Relaxed structures from a DFT study of a Si dangling bond (backed by two Ge and one Si) near the interface of HfO2/SiO2 on Si0.75Ge0.25(001) strained to Si

They can include metastable forms and reference structures, such as a clean host or a free molecule. Learned potentials proposed many of the starting structures, and made any amorphous part.

A reaction's end (Ge22H5Hf33O131Si100, net moment 1 μB), relaxed in HSE06:
291
Lattice="10.8885 0 0 0 10.8885 0 1.0626 -0.3853 38.1647" pbc="T T T"
O 2.813 2.766 0.099
O 8.325 8.103 0.143
Si 4.038 3.837 0.249
Si 9.476 9.249 0.226
Si 2.046 7.106 0.318
Si 4.098 9.421 0.318
Si 1.592 1.72 0.356
Si 7.199 6.972 0.429
Si 7.482 1.776 0.529
Si 9.104 3.535 0.472
Si 0.25 8.125 1.514
Si 8.499 0.018 1.647
Ge 2.824 0.051 1.584
Si 5.652 2.746 1.632
Si 3.07 5.502 1.646
Ge 10.919 2.739 1.749
Ge 8.278 5.343 1.74
Ge 5.587 8.174 1.658
Si 4.279 1.369 2.972
Ge 1.532 4.199 2.983
Si 9.795 6.759 2.952
Si 1.506 9.51 2.992
Ge 7.018 9.597 2.997
Si 6.886 4.07 3.145
Si 4.327 6.795 3.129
Si 9.746 1.277 3.17
Si 5.604 0.03 4.389
Ge 2.906 2.734 4.364
Si 8.33 2.699 4.419
Si 0.186 5.491 4.433
Ge 8.4 8.132 4.354
Si 2.9 8.188 4.38
Si 5.633 5.457 4.529
Si 0.24 10.834 4.476
Si 1.569 1.358 5.808
Si 6.967 1.359 5.757
Si 4.236 4.097 5.793
Si 9.718 4.079 5.775
Si 1.55 6.838 5.754
Si 7.03 6.814 5.83
Si 4.274 9.536 5.776
Si 9.73 9.504 5.777
Ge 8.344 -0.01 7.136
Ge 5.596 2.707 7.143
Si 2.953 0.034 7.164
Si 11.08 2.722 7.159
Ge 2.887 5.473 7.167
Si 8.399 5.457 7.17
Ge 11.057 8.134 7.171
Si 5.647 8.182 7.166
Si 9.723 1.359 8.524
Si 1.524 4.093 8.548
Ge 6.985 4.108 8.538
Si 4.304 6.81 8.543
Ge 1.558 9.557 8.539
Si 4.279 1.36 8.586
Si 9.71 6.785 8.598
Si 6.995 9.524 8.561
Si 5.678 0.018 9.929
Si 11.023 -0.009 9.905
Ge 8.344 2.687 9.946
Si 2.933 2.784 9.895
Si 11.082 5.436 9.948
Si 5.618 5.458 9.938
Si 8.348 8.173 9.937
Ge 2.952 8.167 9.953
Si 1.538 1.385 11.123
Si 4.295 4.104 11.349
Si 9.688 4.103 11.279
Si 1.549 6.796 11.322
Si 6.97 6.82 11.277
Si 9.683 9.533 11.344
Si 4.363 9.553 11.284
Si 6.986 1.331 11.394
Ge 2.945 0.099 12.499
Ge 11.042 2.646 12.537
Si 2.968 5.528 12.695
Ge 8.318 5.468 12.682
Ge 5.672 8.18 12.742
Si 11.082 8.17 12.671
Si 8.324 -0.037 12.79
Si 5.644 2.722 12.752
Ge 1.552 4.064 13.871
Si 1.633 9.584 13.864
Si 4.274 1.322 14.067
Si 9.754 1.306 14.057
Si 6.969 4.094 14.145
Si 9.727 6.841 14.066
Si 4.228 6.9 14.181
Ge 7.024 9.51 14.341
Si 2.627 2.493 15.22
Si 10.898 5.199 15.213
Si 0.536 0.167 15.285
Si 8.692 2.959 15.304
Si 3.248 8.761 15.337
Si 5.835 5.747 15.44
Si 5.042 10.406 15.383
Si 8.242 7.822 15.621
O 1.554 1.367 15.72
O 9.795 4.092 15.772
O 7.055 6.739 15.878
H 0.767 5.803 16.328
O 8.155 2.195 16.647
O 3.047 3.289 16.57
O 11.186 10.241 16.694
H 5.278 -0.056 16.792
O 2.471 8.648 16.812
O 5.123 5.387 16.863
O 8.891 8.06 17.118
Si 1.272 9.361 17.664
Si 7.857 2.709 18.148
Si 2.582 3.374 18.112
O 6.466 3.531 18.065
O 1.064 3.977 18.232
O 10.038 5.909 18.167
Si 5.309 4.637 18.27
Si 9.787 7.497 18.354
O 11.216 8.25 18.364
O 9.219 3.469 18.631
O 2.662 1.901 18.742
O 3.82 4.208 18.778
Si 10.497 4.484 18.801
O 1.955 10.261 18.824
O 7.473 1.486 19.108
O 5.936 5.561 19.447
Si 2.051 0.749 19.671
O 9.019 7.745 19.79
O 11.435 1.252 20.044
O 6.658 10.071 20.13
Si 7.524 0.542 20.402
O 10.708 4.709 20.375
O 9.113 0.245 20.618
O 2.912 0.573 21.021
Si 6.37 5.181 20.96
Si 10.381 1.021 21.216
O 7.811 4.529 21.249
Si 9.191 7.98 21.385
Hf 5.99 8.79 21.449
O 5.265 4.159 21.596
O 6.363 6.652 21.663
O 7.054 1.211 21.786
O 3.238 5.76 21.834
O 10.347 8.94 21.784
Hf 9.702 4.455 21.984
O 10.025 2.405 22.059
O 4.148 8.227 22.051
O 9.309 6.566 22.23
O 7.841 8.548 22.197
O 2.84 3.149 22.331
O 1.551 7.706 22.315
Si 3.876 4.369 22.356
O 11.041 0.275 22.496
Si 3.01 7.188 22.536
O 5.412 10.252 22.732
Hf 3.123 1.035 22.928
O 11.267 4.801 23.31
Hf 0.693 9.235 23.293
O 2.59 9.959 23.445
Hf 7.567 6.628 23.483
Hf 6.57 0.847 23.675
O 4.879 1.931 23.728
O 1.578 1.82 23.883
O 3.832 4.597 24.011
O 6.46 5.004 23.989
Hf 10.429 1.543 24.109
O 8.845 4.861 24.108
O 8.398 1.98 24.161
O 3.341 7.208 24.209
O 5.872 7.601 24.211
Hf 1.834 3.829 24.336
Hf 4.439 9.19 24.283
O 11.454 7.827 24.824
Hf 10.417 6.031 24.887
O 8.718 7.435 24.941
O 10.635 10.612 24.895
O 6.214 10.153 25.048
O 3.705 0.329 25.23
Hf 7.491 3.604 25.175
Hf 5.033 5.914 25.153
O 10.997 3.062 25.421
O 1.367 5.482 25.616
O 6.564 1.675 25.681
Hf 4.527 2.186 25.861
O 2.705 3.006 26.054
O 5.577 4.004 26.097
Hf 2.149 7.313 26.172
O 3.701 8.771 26.184
O 6.691 6.267 26.493
O 3.746 6.022 26.673
O 8.607 9.763 26.678
O 9.781 5.995 26.766
Hf 6.826 -0.244 26.905
Hf 8.298 7.575 26.938
Hf 10.525 10.426 26.948
O 1.453 0.771 27.022
O 1.276 9.118 27.034
O 7.979 3.75 27.071
Hf 3.016 10.468 27.068
O 9.925 1.453 27.203
Hf 0.932 2.709 27.32
O 4.684 0.902 27.507
O 6.501 8.824 27.715
Hf 6.505 4.916 28.058
O 1.934 6.896 28.228
O 9.97 7.927 28.183
O 7.254 1.138 28.336
O 10.379 3.911 28.365
Hf 8.867 2.494 28.537
O 2.234 3.782 28.486
O 4.902 3.686 28.638
Hf 3.374 5.464 28.656
O 8.022 6.167 28.709
Hf 9.954 5.856 28.906
O 5.213 6.399 29.007
O 2.767 9.713 29.032
O 10.617 10.323 29.029
Hf 0.827 8.506 29.136
Hf 5.59 1.88 29.36
O 0.912 1.867 29.524
Hf 5.773 8.335 29.542
O 7.292 3.458 29.569
O 5.402 10.488 29.806
O 3.723 1.509 30.055
O 11.061 6.931 30.276
O 9.258 1.86 30.425
Hf 2.346 2.967 30.369
O 2.882 5.104 30.541
O 7.382 8.216 30.531
Hf 10.884 0.479 30.742
Hf 3.605 10.371 30.675
O 9.546 4.63 30.94
O 4.417 8.483 31.045
O 0.899 9.352 31.043
O 5.851 2.482 31.407
Hf 7.925 3.228 31.554
O 1.941 0.842 31.756
O 1.065 3.676 31.847
Si 7.721 8.405 32.095
O 3.514 3.386 32.22
Si 10.586 4.485 32.156
O 7.069 4.911 32.234
Hf 11.167 7.858 32.302
O 9.88 0.092 32.442
O 2.41 7.209 32.422
O 9.178 7.843 32.356
O 7.469 9.946 32.48
Hf 2.524 5.183 32.621
Si 4.828 2.59 32.677
O 7.82 1.701 32.793
O 11.251 5.806 32.789
O 3.214 9.835 32.842
O 6.517 7.582 32.911
O 4.241 1.113 33.039
Si 8.411 0.241 33.093
Si 2.737 0.464 33.145
O 4.743 5.95 33.101
Hf 4.083 7.956 33.09
Si 6.391 5.931 33.246
O 9.781 3.59 33.279
O 5.418 3.294 34.022
O 11.192 8.711 34.096
O 1.904 0.765 34.456
O 2.481 5.227 34.588
O 7.219 5.821 34.648
O 8.254 0.052 34.713
Si 9.97 3.391 34.931
O 3.472 7.656 34.967
O 11.488 2.841 35.294
O 8.752 2.483 35.419
O 9.301 7.417 35.408
O 3.464 2.512 35.497
Si 5.093 2.76 35.547
O 9.647 4.872 35.516
Si 10.777 8.13 35.53
Si 1.945 1.905 35.616
Si 8.487 6.04 35.642
Si 2.511 6.497 35.579
Si 7.783 1.211 35.736
O 6.17 1.528 35.665
O 11.877 6.988 35.87
O 5.43 3.744 36.802
O 10.815 9.18 36.791
H 11.028 5.142 36.91
O 1.886 1.18 37.056
O 2.92 5.914 37.055
O 7.845 5.996 37.123
O 8.094 0.758 37.238
H 5.823 9.625 37.291
H 1.536 4.847 37.466
O 11.48 4.753 37.671
O 4.048 7.95 37.978

A reaction's end (Ge22H5Hf33O131Si100, net moment 1 μB), relaxed in HSE06:
291
Lattice="10.8885 0 0 0 10.8885 0 1.0626 -0.3853 38.1647" pbc="T T T"
O 2.778 2.758 0.115
Si 1.976 6.774 0.137
O 2.511 8.312 0.072
O 8.253 8.163 0.155
Si 1.52 1.754 0.344
Si 4.019 3.807 0.257
H 0.503 6.759 0.337
Si 3.794 9.303 0.317
Si 9.422 9.289 0.258
Si 7.164 6.989 0.401
Si 7.494 1.867 0.498
Si 9.16 3.662 0.593
Ge 2.739 0.082 1.596
Si 5.641 2.756 1.646
Ge 5.465 8.16 1.575
Si 8.446 0.081 1.65
Si 3.032 5.443 1.679
Ge 10.897 2.719 1.846
Ge 8.223 5.438 1.822
Si 10.853 8.366 1.872
Ge 6.914 9.612 2.938
Si 4.233 1.381 2.977
Ge 1.487 4.202 3.042
Si 4.264 6.804 3.121
Si 9.669 6.813 3.123
Si 1.469 9.61 3.111
Si 9.692 1.271 3.238
Si 6.841 4.095 3.182
Si 5.544 0.035 4.393
Ge 2.868 2.743 4.403
Si 2.856 8.204 4.408
Ge 8.252 8.195 4.429
Si 8.283 2.721 4.465
Si 0.133 5.504 4.49
Si 5.57 5.485 4.55
Si 0.188 0 4.588
Si 6.906 1.369 5.774
Si 4.189 4.117 5.822
Si 9.663 4.103 5.828
Si 1.501 6.862 5.789
Si 9.651 9.534 5.824
Si 4.22 9.556 5.807
Si 1.521 1.415 5.884
Si 6.93 6.843 5.894
Ge 8.283 0.026 7.18
Si 2.902 0.057 7.202
Ge 5.547 2.724 7.168
Si 11.028 2.768 7.224
Ge 2.839 5.496 7.197
Si 8.336 5.488 7.204
Si 5.567 8.212 7.226
Ge 10.994 8.154 7.198
Si 4.232 1.382 8.617
Si 9.67 1.387 8.565
Si 1.478 4.133 8.596
Ge 6.932 4.127 8.567
Si 4.238 6.832 8.59
Si 9.657 6.807 8.632
Ge 1.5 9.577 8.566
Si 6.941 9.551 8.599
Si 10.972 0.014 9.934
Si 2.889 2.809 9.924
Si 5.63 0.045 9.965
Ge 8.294 2.716 9.982
Si 5.568 5.48 9.967
Si 11.033 5.47 9.988
Ge 2.888 8.191 9.99
Si 8.3 8.199 9.967
Si 1.494 1.407 11.144
Si 9.644 4.127 11.309
Si 6.925 6.842 11.301
Si 4.314 9.574 11.31
Si 6.941 1.356 11.426
Si 4.25 4.126 11.379
Si 1.497 6.826 11.363
Si 9.636 9.557 11.374
Ge 2.901 0.123 12.521
Ge 11.003 2.668 12.559
Ge 8.275 5.492 12.706
Si 2.925 5.551 12.719
Si 11.035 8.201 12.705
Si 8.282 -0.012 12.817
Si 5.602 2.746 12.781
Ge 5.63 8.203 12.764
Ge 1.515 4.082 13.891
Si 1.595 9.61 13.89
Si 4.235 1.338 14.087
Si 9.721 1.324 14.079
Si 9.687 6.862 14.088
Si 6.933 4.115 14.167
Si 4.192 6.918 14.2
Ge 6.986 9.531 14.365
Si 2.595 2.513 15.236
Si 10.865 5.222 15.229
Si 0.504 0.192 15.314
Si 8.662 2.98 15.317
Si 3.215 8.776 15.35
Si 5.004 10.424 15.404
Si 5.801 5.768 15.458
Si 8.207 7.841 15.64
O 1.517 1.398 15.748
O 9.761 4.115 15.787
O 7.016 6.764 15.899
H 0.741 5.829 16.337
O 3.042 3.311 16.575
O 8.13 2.208 16.654
O 11.161 10.26 16.72
H 5.236 -0.037 16.813
O 2.439 8.651 16.82
O 5.091 5.4 16.877
O 8.869 8.073 17.129
Si 1.251 9.37 17.679
Si 2.575 3.385 18.117
O 6.45 3.546 18.074
Si 7.841 2.722 18.157
O 1.052 3.979 18.223
O 10.022 5.916 18.165
Si 5.293 4.652 18.282
Si 9.769 7.502 18.359
O 11.195 8.259 18.376
O 9.209 3.476 18.634
O 2.667 1.905 18.732
O 3.806 4.22 18.794
Si 10.489 4.49 18.797
O 1.953 10.264 18.83
O 7.457 1.496 19.111
O 5.933 5.583 19.445
Si 2.062 0.756 19.669
O 8.999 7.744 19.791
O 0.563 1.268 20.042
O 6.673 10.067 20.12
Si 7.536 0.54 20.393
O 10.718 4.718 20.367
O 9.13 0.25 20.584
Si 6.391 5.189 20.95
O 2.932 0.575 21.011
Si 10.388 1.023 21.203
O 7.83 4.532 21.222
Si 9.202 7.982 21.382
Hf 6.011 8.79 21.445
O 5.29 4.159 21.579
O 6.393 6.658 21.655
O 7.081 1.2 21.784
O 3.258 5.758 21.81
O 10.371 8.935 21.758
O 10.035 2.405 22.047
Hf 9.715 4.453 21.975
O 4.167 8.225 22.023
O 9.326 6.567 22.223
O 7.862 8.558 22.203
O 2.868 3.144 22.315
Si 3.898 4.369 22.334
O 1.571 7.704 22.294
O 11.039 0.268 22.481
Si 3.03 7.187 22.513
O 5.417 10.258 22.722
Hf 3.158 1.028 22.918
O 11.291 4.797 23.289
Hf 0.713 9.232 23.274
O 2.608 9.955 23.428
Hf 7.592 6.631 23.477
Hf 6.594 0.838 23.671
O 4.91 1.934 23.723
O 1.6 1.808 23.855
O 3.854 4.602 23.987
O 6.487 4.999 23.959
Hf 10.452 1.532 24.096
O 8.422 1.975 24.149
O 8.87 4.858 24.093
O 3.365 7.209 24.185
O 5.895 7.602 24.192
Hf 1.861 3.82 24.308
Hf 4.458 9.188 24.271
O 11.483 7.822 24.804
Hf 10.448 6.025 24.866
O 8.756 7.437 24.922
O 10.663 10.601 24.881
O 6.245 10.142 25.033
Hf 5.061 5.907 25.123
O 3.738 0.318 25.21
Hf 7.518 3.6 25.155
O 11.026 3.056 25.396
O 1.398 5.475 25.591
O 6.595 1.664 25.674
Hf 4.56 2.177 25.853
O 2.736 2.995 26.021
O 5.607 3.997 26.067
Hf 2.175 7.307 26.149
O 3.731 8.762 26.171
O 6.734 6.246 26.455
O 3.777 6.018 26.638
O 9.815 5.986 26.744
O 8.637 9.76 26.663
Hf 6.851 -0.255 26.893
Hf 8.333 7.568 26.917
Hf 10.555 10.414 26.936
O 1.486 0.759 26.992
O 8.017 3.734 27.049
O 1.306 9.106 27.018
Hf 3.045 10.456 27.055
O 9.962 1.444 27.185
Hf 0.964 2.696 27.289
O 4.724 0.878 27.489
O 6.543 8.795 27.681
Hf 6.546 4.9 28.027
O 1.968 6.883 28.207
O 10.004 7.921 28.163
O 7.301 1.127 28.318
O 10.422 3.901 28.335
O 2.278 3.759 28.446
Hf 8.912 2.486 28.524
O 4.945 3.652 28.591
Hf 3.41 5.449 28.609
O 8.05 6.164 28.679
Hf 9.986 5.845 28.886
O 5.256 6.371 28.97
O 2.787 9.711 29.017
O 10.651 10.313 29.017
Hf 0.857 8.494 29.125
Hf 5.643 1.873 29.338
O 0.957 1.84 29.496
O 7.327 3.442 29.549
Hf 5.844 8.299 29.512
O 5.465 10.454 29.767
O 3.78 1.482 30.031
Hf 2.398 2.937 30.323
O 11.095 6.918 30.258
O 9.302 1.853 30.415
O 2.953 5.07 30.49
O 7.455 8.203 30.509
Hf 3.673 10.349 30.639
Hf 10.931 0.464 30.734
O 9.563 4.644 30.856
O 4.462 8.444 30.977
O 0.914 9.339 31.037
O 5.887 2.49 31.392
Hf 7.963 3.207 31.544
O 1.985 0.827 31.747
O 1.083 3.677 31.751
Si 10.604 4.48 32.066
Si 7.772 8.4 32.077
O 3.531 3.357 32.193
O 7.144 4.899 32.236
O 2.449 7.185 32.348
Hf 11.215 7.846 32.306
O 9.922 0.082 32.439
O 9.228 7.854 32.38
Hf 2.529 5.161 32.539
O 7.505 9.939 32.46
Si 4.857 2.587 32.661
O 11.265 5.783 32.738
O 7.842 1.678 32.784
O 3.291 9.812 32.778
O 6.56 7.575 32.873
O 4.296 1.101 33.02
Hf 4.135 7.917 33.019
Si 8.449 0.225 33.081
Si 2.8 0.432 33.121
O 4.807 5.926 33.059
O 9.783 3.558 33.16
Si 6.447 5.926 33.227
O 5.437 3.296 34.011
O 11.326 8.604 34.141
O 2.004 0.672 34.468
O 2.498 5.187 34.483
O 7.274 5.859 34.636
O 8.299 0.032 34.703
Si 10.026 3.356 34.812
O 3.52 7.633 34.879
O 11.545 2.774 35.06
O 8.824 2.467 35.376
O 9.7 4.844 35.378
O 3.501 2.475 35.485
Si 5.123 2.74 35.531
Si 2.635 6.417 35.506
O 9.427 7.372 35.453
O 6.218 1.52 35.62
Si 1.972 1.884 35.561
Si 8.57 6.014 35.605
Si 10.924 8.039 35.589
Si 7.829 1.214 35.698
O 1.148 6.912 35.969
O 5.462 3.68 36.82
O 3.339 5.789 36.823
O 10.92 9.104 36.845
O 1.828 1.237 37.038
H 10.734 4.609 36.983
O 7.957 5.915 37.104
O 8.132 0.809 37.221
H 5.392 9.381 37.173
O 11.061 3.837 37.453

A reaction's end (Ge22H5Hf33O131Si100, net moment 1 μB), relaxed in r2SCAN:
291
Lattice="10.8885 0 0 0 10.8885 0 1.0626 -0.3853 38.1647" pbc="T T T"
O 2.833 2.762 0.061
O 8.312 8.12 0.109
Si 4.034 3.859 0.215
Si 9.488 9.242 0.207
Si 1.59 1.75 0.342
Si 2.044 7.085 0.284
Si 4.088 9.463 0.338
Si 9.624 4.099 0.385
Si 7.175 7.004 0.42
Si 7.277 1.562 0.528
Si 0.252 8.118 1.499
Si 8.505 -0.004 1.646
Ge 2.812 0.09 1.591
Si 5.622 2.751 1.616
Si 3.07 5.506 1.635
Ge 5.583 8.208 1.658
Ge 0.075 2.773 1.772
Ge 8.276 5.427 1.756
Si 4.259 1.396 2.993
Ge 1.573 4.208 3.016
Si 9.792 6.811 2.986
Si 1.506 9.52 2.976
Ge 7.028 9.59 3.021
Si 9.734 1.317 3.141
Si 6.921 4.058 3.103
Si 4.333 6.804 3.112
Si 5.608 0.047 4.387
Si 8.336 2.713 4.429
Ge 2.92 2.754 4.412
Si 0.196 5.508 4.434
Si 2.904 8.199 4.374
Ge 8.409 8.158 4.404
Si 0.235 -0.026 4.45
Si 5.659 5.459 4.495
Si 1.562 1.368 5.816
Si 6.968 1.374 5.766
Si 4.267 4.123 5.804
Si 9.728 4.097 5.781
Si 7.033 6.812 5.836
Si 1.557 6.857 5.761
Si 4.277 9.548 5.774
Si 9.741 9.546 5.793
Si 2.953 0.043 7.169
Ge 8.348 0.016 7.154
Ge 5.61 2.726 7.159
Si 11.081 2.734 7.172
Ge 2.902 5.494 7.171
Si 8.404 5.465 7.183
Si 5.648 8.19 7.169
Ge 11.068 8.16 7.177
Si 9.725 1.379 8.545
Si 4.283 1.374 8.589
Si 1.537 4.109 8.551
Ge 6.997 4.119 8.559
Si 4.308 6.827 8.559
Si 9.718 6.805 8.601
Si 7 9.535 8.566
Ge 1.566 9.57 8.556
Si 5.68 0.029 9.937
Si 11.03 0.006 9.921
Si 2.939 2.796 9.906
Si 8.353 8.186 9.949
Ge 8.349 2.702 9.972
Si 5.625 5.472 9.955
Si 11.089 5.452 9.953
Ge 2.956 8.179 9.972
Si 1.546 1.4 11.142
Si 9.697 4.119 11.296
Si 1.553 6.807 11.336
Si 6.978 6.833 11.298
Si 4.366 9.566 11.3
Si 6.989 1.341 11.408
Si 4.301 4.114 11.365
Si 9.687 9.545 11.361
Ge 2.95 0.11 12.519
Ge 11.05 2.663 12.556
Si 2.968 5.533 12.712
Ge 8.327 5.478 12.704
Si 11.087 8.181 12.691
Si 8.327 -0.025 12.809
Si 5.65 2.731 12.772
Ge 5.675 8.193 12.759
Ge 1.556 4.072 13.899
Si 1.637 9.596 13.884
Si 4.279 1.33 14.09
Si 9.76 1.319 14.074
Si 9.736 6.849 14.091
Si 6.976 4.102 14.168
Si 4.229 6.909 14.194
Ge 7.026 9.523 14.363
Si 2.631 2.499 15.243
Si 10.91 5.211 15.246
Si 0.536 0.174 15.31
Si 8.703 2.968 15.329
Si 3.248 8.765 15.362
Si 5.044 10.415 15.414
Si 5.83 5.755 15.457
Si 8.242 7.83 15.637
O 1.559 1.373 15.758
O 9.808 4.1 15.813
O 7.053 6.746 15.901
H 0.791 5.82 16.352
O 3.063 3.3 16.589
O 8.164 2.191 16.665
O 11.175 10.239 16.715
H 5.279 -0.042 16.823
O 2.46 8.638 16.831
O 5.106 5.401 16.877
O 8.889 8.07 17.134
Si 1.263 9.354 17.686
Si 2.588 3.373 18.131
O 6.466 3.542 18.061
Si 7.851 2.708 18.165
O 1.062 3.964 18.24
O 10.024 5.899 18.168
Si 5.306 4.646 18.282
Si 9.778 7.489 18.369
O 11.209 8.242 18.391
O 9.219 3.456 18.662
O 2.681 1.894 18.753
O 3.819 4.215 18.805
Si 10.496 4.478 18.812
O 1.953 10.256 18.84
O 7.446 1.486 19.119
O 5.942 5.574 19.452
Si 2.059 0.746 19.686
O 8.994 7.726 19.799
O 11.446 1.268 20.049
O 6.661 10.059 20.14
Si 7.525 0.536 20.409
O 10.724 4.724 20.384
O 9.12 0.245 20.603
O 2.919 0.556 21.036
Si 6.382 5.178 20.963
Si 10.383 1.021 21.215
O 7.826 4.521 21.235
Si 9.189 7.98 21.392
Hf 5.994 8.787 21.468
O 5.279 4.144 21.591
O 6.379 6.649 21.672
O 10.36 8.943 21.75
O 7.064 1.204 21.799
O 3.245 5.743 21.82
Hf 9.71 4.451 21.988
O 4.143 8.216 22.043
O 10.024 2.405 22.06
O 9.317 6.569 22.244
O 7.849 8.561 22.219
O 2.846 3.126 22.321
Si 3.883 4.35 22.346
O 1.543 7.682 22.308
O 11.041 0.269 22.495
Si 3.007 7.169 22.528
O 5.385 10.264 22.73
Hf 3.141 1.018 22.944
O 11.287 4.801 23.304
Hf 0.688 9.22 23.284
O 2.579 9.939 23.448
Hf 7.575 6.623 23.493
Hf 6.571 0.837 23.686
O 4.896 1.945 23.737
O 1.585 1.799 23.892
O 3.835 4.584 24.005
O 6.464 4.993 23.975
Hf 10.429 1.525 24.115
O 8.854 4.849 24.11
O 8.402 1.966 24.161
O 3.34 7.19 24.203
O 5.873 7.6 24.201
Hf 1.84 3.813 24.329
Hf 4.433 9.178 24.28
O 11.457 7.812 24.818
Hf 10.425 6.017 24.89
O 8.727 7.438 24.946
O 10.63 10.586 24.89
O 6.217 10.133 25.042
Hf 5.032 5.907 25.139
O 3.711 0.322 25.211
Hf 7.498 3.59 25.166
O 10.992 3.06 25.414
O 1.375 5.464 25.624
O 6.574 1.656 25.699
Hf 4.535 2.184 25.874
O 2.71 2.996 26.055
O 5.583 3.996 26.085
Hf 2.15 7.301 26.167
O 3.709 8.757 26.185
O 6.696 6.255 26.477
O 3.753 6.006 26.664
O 8.6 9.751 26.679
O 9.788 5.979 26.767
Hf 6.817 -0.258 26.904
Hf 8.296 7.567 26.939
Hf 10.518 10.405 26.944
O 1.449 0.76 27.002
O 1.273 9.102 27.024
O 7.991 3.738 27.059
Hf 3.014 10.459 27.055
O 9.917 1.437 27.185
Hf 0.931 2.699 27.311
O 4.683 0.876 27.505
O 6.488 8.801 27.7
Hf 6.504 4.897 28.042
O 1.938 6.885 28.227
O 9.966 7.923 28.183
O 7.259 1.118 28.34
O 10.381 3.897 28.363
Hf 8.87 2.475 28.532
O 2.232 3.768 28.476
O 4.898 3.655 28.604
Hf 3.372 5.448 28.646
O 8.019 6.147 28.703
Hf 9.95 5.836 28.909
O 5.217 6.372 28.998
O 2.76 9.71 29.018
O 10.611 10.315 29.027
Hf 0.827 8.493 29.134
Hf 5.59 1.864 29.355
O 0.906 1.85 29.501
Hf 5.762 8.309 29.525
O 7.291 3.451 29.556
O 5.407 10.478 29.806
O 3.717 1.499 30.043
O 11.063 6.916 30.275
O 9.264 1.857 30.427
Hf 2.336 2.95 30.361
O 2.889 5.089 30.532
O 7.377 8.159 30.504
Hf 10.886 0.47 30.739
Hf 3.601 10.36 30.662
O 9.53 4.638 30.92
O 4.397 8.46 31.016
O 0.907 9.345 31.041
O 5.839 2.489 31.39
Hf 7.915 3.227 31.544
O 1.931 0.853 31.751
O 1.04 3.665 31.829
Si 10.562 4.478 32.146
Si 7.707 8.388 32.068
O 3.491 3.367 32.22
O 7.065 4.913 32.221
Hf 11.164 7.845 32.294
O 9.872 0.072 32.436
O 2.393 7.19 32.38
O 9.172 7.848 32.356
O 7.447 9.944 32.398
Hf 2.501 5.168 32.609
Si 4.82 2.587 32.666
O 7.798 1.689 32.777
O 11.226 5.794 32.797
O 3.2 9.829 32.821
O 6.506 7.579 32.902
O 4.247 1.104 33.035
Si 8.385 0.221 33.051
Si 2.734 0.463 33.138
O 4.727 5.938 33.089
Hf 4.061 7.943 33.061
Si 6.375 5.925 33.239
O 9.738 3.578 33.257
O 5.421 3.305 34.002
O 11.236 8.643 34.109
O 1.909 0.761 34.458
O 2.477 5.21 34.568
O 7.196 5.812 34.648
O 8.198 -0.002 34.665
Si 9.937 3.366 34.915
O 3.411 7.674 34.92
O 11.464 2.834 35.258
O 8.741 2.415 35.409
O 9.301 7.386 35.407
O 3.453 2.533 35.477
Si 5.082 2.773 35.524
O 9.601 4.827 35.524
Si 10.79 8.07 35.54
O 6.135 1.516 35.639
Si 1.932 1.927 35.602
Si 8.471 6.015 35.644
Si 2.52 6.473 35.573
Si 7.738 1.159 35.69
O 11.866 6.907 35.933
O 5.447 3.758 36.773
O 10.839 9.16 36.772
O 3.073 5.958 36.998
O 1.857 1.22 37.056
H 11.503 5.271 37.088
O 7.822 5.992 37.13
O 8.018 0.629 37.184
H 5.8 9.645 37.292
H 9.904 2.89 37.588
O 11.794 4.639 37.761
O 4.017 7.998 38.049
